Relaxed structures from a DFT study of the reaction Ga(CH3)2* + H* → GaCH3* + CH4(g) (elimination from an adsorbed fragment; the group's CH3 leaves with the other site's H) at two bonded surface atoms (Ga-H and N-Ga(CH3)2) on otherwise clean GaN(10-10)

They can include metastable forms and reference structures, such as a clean host or a free molecule. Learned potentials proposed many of the starting structures, and made any amorphous part.

A slab (CGa49H19N48), relaxed in r2SCAN+rVV10 with the first 48 atoms held:
117
Lattice="12.7076 0 0 0 10.3482 0 0 0 25" pbc="T T F"
H 0 4.658 6
H 3.177 4.658 6
H 6.354 4.658 6
H 9.531 4.658 6
H 0 9.832 6
H 3.177 9.832 6
H 6.354 9.832 6
H 9.531 9.832 6
H 0 2.281 6.529
H 3.177 2.281 6.529
H 6.354 2.281 6.529
H 9.531 2.281 6.529
H 0 7.455 6.529
H 3.177 7.455 6.529
H 6.354 7.455 6.529
H 9.531 7.455 6.529
Ga 0 0 7.483
Ga 3.177 0 7.483
Ga 6.354 0 7.483
Ga 9.531 0 7.483
N 0 1.949 7.483
N 3.177 1.949 7.483
N 6.354 1.949 7.483
N 9.531 1.949 7.483
Ga 0 5.174 7.483
Ga 3.177 5.174 7.483
Ga 6.354 5.174 7.483
Ga 9.531 5.174 7.483
N 0 7.123 7.483
N 3.177 7.123 7.483
N 6.354 7.123 7.483
N 9.531 7.123 7.483
Ga 1.589 2.587 8.4
Ga 4.765 2.587 8.4
Ga 7.942 2.587 8.4
Ga 11.119 2.587 8.4
N 1.589 4.536 8.4
N 4.765 4.536 8.4
N 7.942 4.536 8.4
N 11.119 4.536 8.4
Ga 1.589 7.761 8.4
Ga 4.765 7.761 8.4
Ga 7.942 7.761 8.4
Ga 11.119 7.761 8.4
N 1.589 9.71 8.4
N 4.765 9.71 8.4
N 7.942 9.71 8.4
N 11.119 9.71 8.4
N 1.596 1.93 10.223
N 4.765 1.923 10.214
N 7.934 1.929 10.224
N 11.119 1.925 10.223
Ga 1.587 5.13 10.243
Ga 4.766 5.135 10.237
Ga 7.944 5.129 10.244
N 1.587 7.095 10.219
N 4.766 7.098 10.22
N 7.943 7.095 10.219
N 11.119 7.096 10.222
Ga 1.588 10.315 10.243
Ga 4.765 10.31 10.243
Ga 7.943 10.314 10.244
Ga 11.119 10.307 10.246
Ga 11.119 5.13 10.251
Ga 0.005 2.585 11.107
Ga 3.198 2.576 11.134
Ga 6.332 2.576 11.135
Ga 9.526 2.584 11.108
Ga 0 7.76 11.107
Ga 3.174 7.768 11.098
Ga 6.356 7.768 11.099
Ga 9.53 7.76 11.107
N 0.003 4.522 11.173
N 3.182 4.518 11.155
N 6.348 4.518 11.158
N 9.528 4.522 11.172
N 0.001 9.696 11.164
N 3.175 9.698 11.156
N 6.355 9.698 11.157
N 9.53 9.696 11.164
N 0.002 1.907 13.001
N 3.191 1.905 12.99
N 6.34 1.905 12.995
N 9.529 1.907 13.001
Ga 3.169 5.135 13.031
Ga 6.361 5.134 13.036
N 0.001 7.073 13.001
N 3.169 7.082 12.986
N 6.361 7.082 12.986
N 9.53 7.074 13
Ga 0.007 5.126 13.102
Ga 9.525 5.126 13.1
Ga -0.001 10.308 13.087
Ga 3.171 10.31 13.078
Ga 6.36 10.31 13.079
Ga 9.531 10.308 13.087
Ga 1.606 2.711 13.629
Ga 7.926 2.712 13.631
Ga 11.119 2.724 13.637
Ga 1.586 7.904 13.631
Ga 4.765 7.898 13.616
Ga 7.944 7.904 13.631
Ga 11.119 7.897 13.634
Ga 4.764 2.525 13.944
N 1.61 4.509 13.905
N 4.764 4.542 13.858
N 7.923 4.51 13.903
N 11.12 4.514 13.903
N 1.587 9.692 13.893
N 4.765 9.686 13.872
N 7.944 9.691 13.894
N 11.119 9.688 13.89
Ga 4.721 4.022 15.763
H 3.784 6.106 16.794
H 5.558 6.108 16.891
C 4.661 5.5 17.035
H 4.604 5.188 18.076
